Relaxed structures: amorphous Si36Se50S14

A learned potential made each cell by melting and quenching, and DFT then relaxed it at 0 K.

A cell of the glass, with its volume free (14 S, 50 Se and 36 Si atoms), relaxed in r2SCAN+rVV10:
100
Lattice="14.218 0 0 0 14.218 0 0 0 14.218" pbc="T T T"
Se 1.123 6.822 0.316
Si 3.282 8.157 0.419
Se 3.568 13.544 0.545
Se 6.4 1.835 0.598
Si 5.826 13.864 0.9
S 12.368 8.797 1.024
Si 5.065 6.799 1.105
Se 4.073 4.691 1.435
Si 11.738 6.806 1.355
Se 9.159 10.237 1.373
Si 10.433 1.272 1.458
Se 9.571 6.438 1.928
Si 2.644 9.32 2.386
Se 0.787 10.624 2.443
Se 11.567 2.976 2.503
S 13.219 6.271 2.787
Se 4.644 10.359 2.77
Si 9.38 8.495 2.86
Se 6.181 13.57 3.157
Se 10.11 14.097 3.269
Se 13.844 0.195 3.403
S 2.335 7.508 3.521
S 7.406 8.866 3.525
Si 11.866 1.212 3.93
Si 4.551 12.245 4.051
S 2.684 13.241 4.111
Se 5.615 5.857 4.368
Si 1.306 11.622 4.432
Se 10.95 8.834 4.476
Si 12.245 6.95 4.553
Se 0.73 4.002 4.693
Se 5.171 2.351 5.146
Se 7.511 2.771 5.113
Si 6.854 7.593 5.122
Se 13.693 12.769 5.164
Se 11.199 5.099 5.399
Si 1.608 8.023 5.437
S 8.398 11.236 5.742
Si 13.008 3.815 5.919
Si 6.95 4.849 5.919
Se 13.654 7.847 6.098
Se 2.129 10.204 6.06
S 5.034 12.329 6.143
Se 11.959 1.776 6.155
Se 8.475 6.533 6.3
Se 5.464 8.848 6.409
Si 6.495 10.866 6.645
Si 1.509 4.621 6.759
Se 2.769 6.529 6.798
Si 4.83 2.755 7.387
Se 9.255 14.122 7.641
Si 8.91 11.873 7.728
Se 2.617 2.952 7.876
Se 13.783 4.431 7.965
Se 6.071 4.55 7.99
Se 10.711 10.554 8.142
Se 5.594 0.951 8.608
S 2.258 13.769 8.705
Se 7.016 11.239 8.839
Se 14.102 11.523 8.89
S 12.578 8.088 9.506
Se 9.718 2.766 9.611
Si 9.646 0.475 9.836
S 1.99 8.083 9.814
Si 12.015 11.463 9.81
Si 3.891 0.235 9.91
Se 5.449 7.397 10.136
Si 0.696 13.282 10.087
Se 13.342 0.752 10.187
Si 0.071 7.717 10.725
Si 11.564 13.617 10.694
Se 8.71 5.926 10.887
S 7.973 14.052 10.998
Se 0.017 5.446 11.073
Si 12.137 9.497 11.094
Se 4.746 12.731 11.149
Si 8.442 3.702 11.294
Si 3.482 7.582 11.292
Se 6.162 3.654 11.428
Se 3.09 1.576 11.59
Si 6.495 5.938 11.625
Se 3.441 5.405 12.026
Se 10.147 9.04 12.192
S 13.9 9.118 12.272
Se 1.186 12.621 12.251
Si 3.197 13.696 12.509
Se 3.476 9.377 12.759
Si 11.037 13.29 12.974
Si 8.695 13.774 13.009
S 9.288 3.33 13.244
Si 13.983 5.315 13.295
Se 11.786 5.483 13.73
Se 6.727 6.835 13.723
S 12.077 11.635 13.886
Se 7.142 12.383 13.943
Se 0.842 3.435 13.983
Se 12.022 0.81 14.072
Si 2.512 5.048 14.113
Si 8.585 1.567 14.212
Si 10.882 9.888 14.168

A cell of the glass, with its volume free (14 S, 50 Se and 36 Si atoms), relaxed in r2SCAN+rVV10:
100
Lattice="14.55 0 0 0 14.55 0 0 0 14.55" pbc="T T T"
S 6.589 12.241 0.194
Si 10.27 7.663 0.346
Si 13.675 14.149 0.287
Si 13.088 8.437 0.365
Si 10.084 12.517 0.636
Se 5.663 1.822 0.668
Se 5.961 5.438 0.678
S 14.522 6.816 0.7
Se 13.919 10.492 0.897
S 9.652 5.717 0.97
Si 7.78 6.719 1.131
Si 11.553 14.225 1.165
Se 2.345 1.379 1.424
Si 7.506 0.728 1.518
S 8.944 2.211 1.986
Si 0.69 14.418 2.013
Se 11.581 8.455 2.054
Si 7.2 12.101 2.25
Se 9.316 11.284 2.449
Se 1.859 12.551 2.685
Se 3.925 8.147 3.216
S 6.895 14.053 3.157
Si 12.245 13.818 3.32
S 11.747 3.108 3.394
Se 7.745 7.341 3.359
Se 5.731 10.969 3.574
Se 14.055 0.682 3.764
Si 10.018 1.895 3.819
Se 4.167 4.485 4.04
Si 6.037 8.705 3.957
Se 0.876 6.398 4.184
Se 12.832 11.691 4.163
S 10.916 6.216 4.517
Si 3.155 6.456 4.531
Si 0.495 12.049 4.463
Se 10.523 14.413 4.726
Si 11.014 4.172 5.069
S 1.392 10.264 5.317
Se 9.04 3.131 5.465
Se 3.868 1.156 5.687
Si 3.611 3.396 6.002
Se 10.102 9.181 6
S 0.812 13.357 6.148
Se 6.152 8.432 6.244
Si 1.128 5.869 6.396
Si 10.477 6.959 6.464
Se 1.381 3.599 6.601
Se 7.454 0.524 6.719
Se 3.152 6.874 6.802
Se 12.419 3.886 6.878
Si 8.064 9.467 7.026
Si 1.581 11.576 6.958
Si 5.614 1.484 7.182
Se 7.74 11.708 7.317
Se 8.646 5.9 7.375
Se 5.281 3.765 7.515
Si 12.228 5.986 7.731
Se 14.288 7.002 7.826
Se 3.818 11.962 7.75
Se 1.533 0.461 8.767
Se 0.752 10.76 8.909
S 8.241 8.857 9.055
Si 3.487 13.932 9.273
Se 5.26 0.638 9.437
Si 8.352 10.965 9.408
Si 9.375 5.352 9.48
Se 8.839 3.128 9.746
Si 2.884 10.998 9.711
Se 11.54 5.95 9.908
S 2.733 3.847 10.023
Se 10.348 11.939 9.96
Si 1.755 1.958 10.451
Se 3.798 9.072 10.532
Se 14.191 2.797 10.783
Se 8.188 6.254 11.204
Se 3.297 12.675 11.165
Si 1.146 4.389 11.298
Se 0.246 6.446 11.437
Se 7.211 11.248 11.354
Si 7.825 4.029 11.571
Si 9.225 12.223 11.918
Se 5.619 3.617 11.962
Se 0.388 9.574 12.037
Se 2.674 1.153 12.423
Se 8.722 14.405 12.431
Si 2.604 9.218 12.502
Se 14.528 13.118 12.935
Se 11.755 7.864 13.155
S 8.628 3.327 13.436
S 10.445 11.3 13.417
Se 2.068 4.282 13.539
Si 1.152 6.48 13.543
S 3.081 7.389 13.504
Si 0.673 11.117 13.708
Si 6.598 3.531 14.036
Se 2.956 10.883 14.015
Se 13.644 1.833 14.13
Si 1.316 2.016 14.056
Se 8.237 8.573 14.411
Si 8.198 13.695 14.52

A cell of the glass, with its volume free (14 S, 50 Se and 36 Si atoms), relaxed in r2SCAN+rVV10:
100
Lattice="14.4063 0 0 0 14.4063 0 0 0 14.4063" pbc="T T T"
Se 0.01 10.815 0.148
Si 7.323 2.556 0.61
S 6.572 0.536 0.77
S 3.914 10.521 0.844
Se 14.049 1.564 0.861
Se 3.302 2.22 1.029
Si 13.064 9.12 0.972
Si 14.01 3.81 1.292
Se 10.463 1.092 1.429
Si 2.922 12.374 1.389
S 14.38 7.475 1.56
Se 6.373 5.694 1.898
Si 4.894 0.918 2.018
Se 11.967 4.62 1.952
Si 0.835 11.587 2.121
Si 7.129 3.668 2.664
Si 11.004 2.779 2.899
Se 1.048 4.557 2.902
Se 7.445 9.134 2.885
S 12.219 9.74 2.869
Si 13.989 0.771 3.003
Se 4.224 13.371 2.982
Si 2.362 2.729 3.058
Se 13.576 12.937 3.09
Si 7.474 6.913 3.455
Se 2.908 8.139 3.566
Si 1.373 9.871 3.735
Si 5.605 2.277 3.759
Se 9.607 6.176 3.788
Si 9.128 3.918 3.923
S 1.401 1.094 4.041
Se 12.338 1.662 4.382
Si 13.632 9.167 4.371
Se 3.856 3.44 4.634
Se 13.126 6.936 4.603
Si 6.285 9.103 4.849
Se 6.737 0.732 5.034
S 6.279 6.97 5.225
Si 3.976 9.354 5.189
Se 2.51 11.085 5.364
Se 13.196 10.732 5.995
Se 8.976 3.593 6.238
Se 7.371 10.28 6.52
Se 3.428 14.381 6.535
Si 7.346 2.084 6.751
Si 13.464 6.516 6.779
S 1.19 6.469 7.002
S 12.493 4.642 7.145
Se 4.128 8.52 7.386
S 5.61 3.151 7.458
S 14.157 0.108 7.903
Si 6.312 8.848 7.917
Si 4.464 1.4 7.996
Si 13.453 9.787 8.04
Se 12.198 7.893 8.096
Si 1.871 0.078 8.22
Se 8.175 0.645 8.354
Se 7.595 6.971 8.366
Si 1.166 6.903 9.096
Se 0.98 9.217 9.115
Si 6.093 0.288 9.23
S 5.549 12.605 9.204
Se 2.66 1.963 9.269
Si 12.492 4.659 9.289
Se 12.474 11.448 9.275
Se 1.963 12.557 9.46
Si 14.137 13.021 9.491
Se 11.787 2.609 10.04
S 9.946 9.246 10.073
Se 0.149 5.132 10.151
Se 6.239 9.418 10.224
Se 8.103 3.897 10.272
Se 3.139 6.777 10.29
Si 8.19 8.082 10.256
Se 10.96 5.977 10.371
Si 6.652 11.711 10.774
S 8.689 12.236 10.764
Si 10.241 3.947 11.11
S 5.673 1.123 11.158
Se 3.192 10.161 11.586
Se 13.862 13.741 11.636
Si 7.254 2.393 11.772
Si 9.581 10.511 11.775
Se 11.555 13.582 11.964
Si 2.398 8.047 12.099
Se 8.176 7.141 12.31
Se 0.129 8.087 12.317
Se 8.945 0.97 12.409
Se 11.391 11.242 12.921
Se 6.055 12.158 12.898
Se 8.005 9.394 13.107
Si 3.909 11.412 13.336
Se 6.221 3.678 13.36
Se 10.514 4.169 13.381
Se 0.08 4.646 13.636
Se 2.76 13.357 13.735
Se 3.036 7.04 14.028
Se 11.493 8.492 13.993
Si 0.735 6.801 14.097
Si 9.46 2.306 14.181

A cell of the glass, with its volume free (14 S, 50 Se and 36 Si atoms), relaxed in r2SCAN+rVV10:
100
Lattice="14.6339 0 0 0 14.6339 0 0 0 14.6339" pbc="T T T"
Se 3.697 10.427 0.158
Si 11.836 1.605 0.28
Se 0.101 5.46 0.469
Se 0.321 12.095 0.575
Se 5.072 2.964 1.055
Si 2.081 6.422 1.113
Se 10.487 0.014 1.229
Si 8.475 1.142 1.187
Se 9.253 9.179 1.199
Se 1.477 1.866 1.258
S 8.853 3.241 1.346
Si 10.507 11.05 1.6
S 12.661 2.885 1.821
Se 1.237 8.277 2.133
Si 3.153 3.021 2.323
Si 14.258 6.626 2.381
Si 14.27 1.698 2.681
Se 12.09 7.241 2.695
Se 7.108 0.316 2.811
Se 13.648 14.153 2.759
Se 2.918 5.224 2.899
Se 12.342 10.831 2.943
Se 9.116 12.256 2.955
Si 5.876 2.254 3.079
Se 6.893 6.857 3.623
Se 3.923 1.943 4.198
S 14.547 5.676 4.288
Si 11.008 12.126 4.269
Se 7.401 3.292 4.465
S 0.196 2.43 4.619
Si 12.263 14.115 4.621
Si 12.957 6.978 4.81
Se 10.957 1.336 4.984
Se 9.574 8.914 5.025
Si 7.296 8.5 5.137
Se 5.833 10.24 5.057
Si 6.609 5.259 5.294
Se 13.946 8.961 5.451
Si 10.157 10.88 6.048
Se 4.442 5.119 6.077
S 11.522 6.128 6.167
Se 13.745 13.69 6.326
Si 14.529 1.195 6.384
Se 8.471 12.303 6.66
Se 8.027 5.661 7.08
Si 6.679 10.968 7.059
Se 2.053 1.332 7.16
Si 6.866 7.636 7.211
S 6.959 0.573 7.314
Si 11.201 1.511 7.273
Si 13.104 9.083 7.549
S 9.733 3.026 7.71
Si 4.839 6.663 7.707
Se 11.693 10.884 7.778
Se 13.235 2.357 7.862
Si 12.421 6.899 7.939
Se 4.918 12.15 7.946
Se 14.444 5.848 8.143
S 3.24 8.041 8.091
Se 10.595 14.256 8.39
Se 7.343 9.366 8.607
Si 8.47 0.406 8.832
Si 5.87 14.048 8.754
Si 2.13 0.197 9.116
S 1.489 12.79 9.083
Se 0.002 9.421 9.261
Se 8.875 2.467 9.689
Se 5.114 5.748 9.792
Se 4.27 0.592 9.887
Si 0.129 7.203 9.933
Si 11.461 7.021 10.122
Si 3.585 7.408 10.101
S 7.449 13.753 10.191
S 10.82 9.054 10.347
Se 9.83 5.491 10.392
S 0.922 0.863 10.751
S 1.849 6.55 11.009
Si 0.967 13.375 11.093
Se 4.463 9.075 11.404
Se 13.221 6.63 11.529
S 13.785 12.392 11.65
Se 7.769 8.105 12.181
Si 9.761 9.277 12.181
Si 8.993 6.177 12.404
Se 9.785 11.566 12.479
Se 2.714 12.91 12.467
Se 7.472 4.525 12.81
Se 1.06 9.334 12.769
Se 10.976 2.817 13.131
Si 3.199 8.773 13.288
Se 7.647 1.042 13.685
Si 1.832 11.253 13.744
Si 13.378 12.907 13.717
Se 13.53 0.571 13.753
Si 8.806 3 13.848
Se 10.626 6.215 14.043
Si 10.613 8.483 14.142
Si 11.44 11.524 14.13
Se 3.712 6.714 14.17
Se 12.636 9.518 14.2

A cell of the glass, with its volume free (14 S, 50 Se and 36 Si atoms), relaxed in r2SCAN+rVV10:
100
Lattice="14.2161 0 0 0 14.2161 0 0 0 14.2161" pbc="T T T"
Si 10.46 13.374 0.028
Se 9.538 6.985 0.148
S 8.826 12.014 0.143
Se 13.344 2.109 0.209
Si 13.866 14.084 0.343
Si 3.693 0.921 0.496
Si 10.05 4.837 0.708
S 5.796 1.153 0.836
Si 6.469 4.816 0.887
Si 2.641 6.948 0.918
S 3.088 13.12 0.866
Si 2.195 9.237 1.002
Se 12.303 12.539 1.018
Se 9.721 1.036 1.056
S 6.313 6.931 1.132
Se 0.012 9.582 1.45
Se 2.248 1.97 1.936
Se 8.314 3.929 1.875
Si 1.446 14.045 1.91
Se 0.904 5.914 2.029
S 11.625 4.466 2.116
Se 4.761 4.13 2.221
Si 4.505 6.395 2.165
S 3.514 10.126 2.432
Si 0.042 7.851 2.936
Se 7.07 9.964 3.426
Se 12.056 7.822 3.467
Si 11.269 5.72 3.833
Se 9.371 12.931 3.834
Se 12.934 1.488 3.881
Se 1.223 12.964 3.908
Se 9.045 6.299 4.103
Si 3.145 8.983 4.21
Se 4.319 7.036 4.319
Se 6.377 1.231 4.492
Si 8.586 11.047 4.774
Se 1.005 8.591 4.879
Si 14.018 14.212 5.238
Se 9.742 2.285 5.393
S 12.437 4.802 5.387
Si 6.19 9.877 5.527
Si 8.112 14.143 5.484
S 10.071 9.693 5.56
Si 12.04 2.662 5.657
Si 9.04 7.817 5.867
Se 3.986 10.315 5.858
Se 12.701 12.53 6.103
Se 5.702 4.531 6.173
Si 6.019 2.294 6.468
Se 7.234 11.663 6.542
Se 6.874 7.96 6.582
Se 1.869 4.888 6.832
Se 0.742 1.097 6.966
Se 4.019 1.771 7.445
Se 10.12 6.52 7.408
Si 3.892 4.04 7.498
Si 9.413 1.733 7.606
Si 12.764 1.765 7.848
Si 12.048 13.756 7.926
S 7.362 1.973 8.14
Se 9.786 13.706 8.058
S 2.456 8.026 8.221
Si 2.098 5.996 8.818
Se 10.804 2.917 8.898
Se 5.671 13.244 9.21
Si 9.29 7.263 9.372
S 9.031 9.366 9.43
Se 3.959 4.921 9.618
S 5.405 9.508 9.691
Se 2.572 11.398 9.69
S 12.833 12.682 9.653
Si 1.98 9.176 9.953
Se 13.826 1.974 10.098
Se 7.23 6.587 10.091
Se 0.313 5.596 10.193
Se 13.892 9.349 10.241
Si 4.767 11.463 10.307
Si 7.259 8.825 10.499
Se 10.945 6.432 10.695
Se 8.775 12.148 10.799
Si 13.203 0.033 11.015
Si 6.797 13.294 11.199
Si 0.076 7.489 11.504
Se 7.44 1.179 11.79
Se 10.962 0.31 12.142
Si 2.197 8.176 12.09
Se 5.306 12.124 12.456
Se 0.504 13.428 12.514
Se 3.594 1.674 12.552
Se 11.12 9.868 12.581
Si 9.009 10.768 12.605
Si 10.98 7.563 12.657
Se 7.389 9.189 12.762
Se 6.369 4.241 12.902
Se 3.282 6.366 13.001
Si 5.777 2.029 13.097
S 10.535 3.843 13.076
Se 2.574 10.149 13.186
Se 13.046 6.909 13.332
Si 11.183 1.968 13.798

A cell of the glass, with its volume free (14 S, 50 Se and 36 Si atoms), relaxed in r2SCAN+rVV10:
100
Lattice="14.4594 0 0 0 14.4594 0 0 0 14.4594" pbc="T T T"
Si 12.357 5.123 0.836
Si 1.256 4.924 0.922
Se 10.29 13.147 0.909
Se 4.253 2.731 0.979
Si 0.65 7.19 1.226
Si 10.227 2.458 1.408
Si 4.676 12.969 1.365
Se 13.939 3.589 1.468
Se 2.624 12.021 1.612
Se 10.284 4.717 1.704
Se 12.839 7.183 1.689
S 8.237 1.774 1.805
Se 6.588 11.784 1.794
Si 2.937 4.048 2.313
S 4.909 0.109 2.738
Se 1.826 8.513 2.686
Se 13.549 13.142 2.826
Se 11.717 1.68 2.941
Si 11.15 13.895 2.921
Se 4.377 5.687 3.047
Si 8.73 0.222 3.25
Si 6.677 13.448 3.327
S 5.824 8.759 3.475
Se 9.073 10.115 3.822
S 12.619 9.822 3.894
Si 2.711 6.906 4.037
Se 8.52 6.45 4.232
Si 2.008 3.527 4.434
Si 12.811 11.91 4.506
Si 7.645 8.507 4.552
Se 1.001 5.573 4.706
S 10.931 12.878 4.817
Si 10.886 9.322 4.997
S 8.61 1.398 5.129
Se 0.359 2.125 5.137
S 11.916 5.56 5.081
Si 10.407 7.024 5.418
Si 5.071 9.212 5.417
Si 5.885 12.756 5.448
Se 4.142 11.309 5.655
S 3.513 3.058 5.896
Se 3.378 7.83 6.016
S 14.058 11.93 6.249
Se 7.948 12.291 6.514
Se 5.418 0.207 6.608
Si 7.715 0.228 6.584
Se 6.914 8.882 6.714
Si 1.911 1.994 6.835
Se 14.286 8.279 6.832
Si 11.436 5.022 7.098
Se 10.975 10.25 7.099
Se 10.481 2.969 7.184
Si 13.249 10.261 7.303
Se 1.979 14.255 7.47
Se 10.072 6.748 7.672
Se 13.245 4.685 8.441
Se 12.925 0.727 8.509
Se 8.538 0.54 8.681
Si 12.01 2.803 8.864
Se 1.581 2.861 8.949
Si 0.652 8.792 8.901
Si 7.849 12.83 8.859
Si 0.684 0.767 9.113
Se 2.846 9.451 9.083
S 13.789 10.429 9.368
S 9.237 11.44 9.593
Se 4.494 6.41 10.02
Se 6.055 12.46 10.175
Se 0.694 7.03 10.337
Se 10.583 2.967 10.649
Si 2.826 7.826 10.719
Se 6.659 9.008 10.855
Se 0.996 13.884 10.916
Si 7.669 11.029 11.004
Se 10.315 8.616 11.103
Se 7.937 5.581 11.247
Se 11.537 13.474 11.694
Si 5.696 5.476 11.751
Si 8.329 7.753 11.835
Se 5.109 3.256 11.868
Se 2.078 11.075 12.184
Si 13.581 14.36 12.18
Se 13.865 2.164 12.266
Si 11.792 3.054 12.583
Si 2.636 8.919 12.836
Se 12.204 5.267 13.011
Se 8.531 11.589 13.027
Si 9.945 9.737 13.093
Se 1.896 4.675 13.183
Si 4.063 4.163 13.677
Se 0.585 8.35 13.738
S 4.664 13.162 13.682
S 10.466 1.91 13.801
Si 11.907 12.608 13.809
Se 5.25 6.134 13.885
Se 12.008 10.29 13.869
Si 3.38 11.465 13.977
Se 8.676 8.084 14.09
S 13.881 13.403 14.078
Se 4.411 9.409 14.164
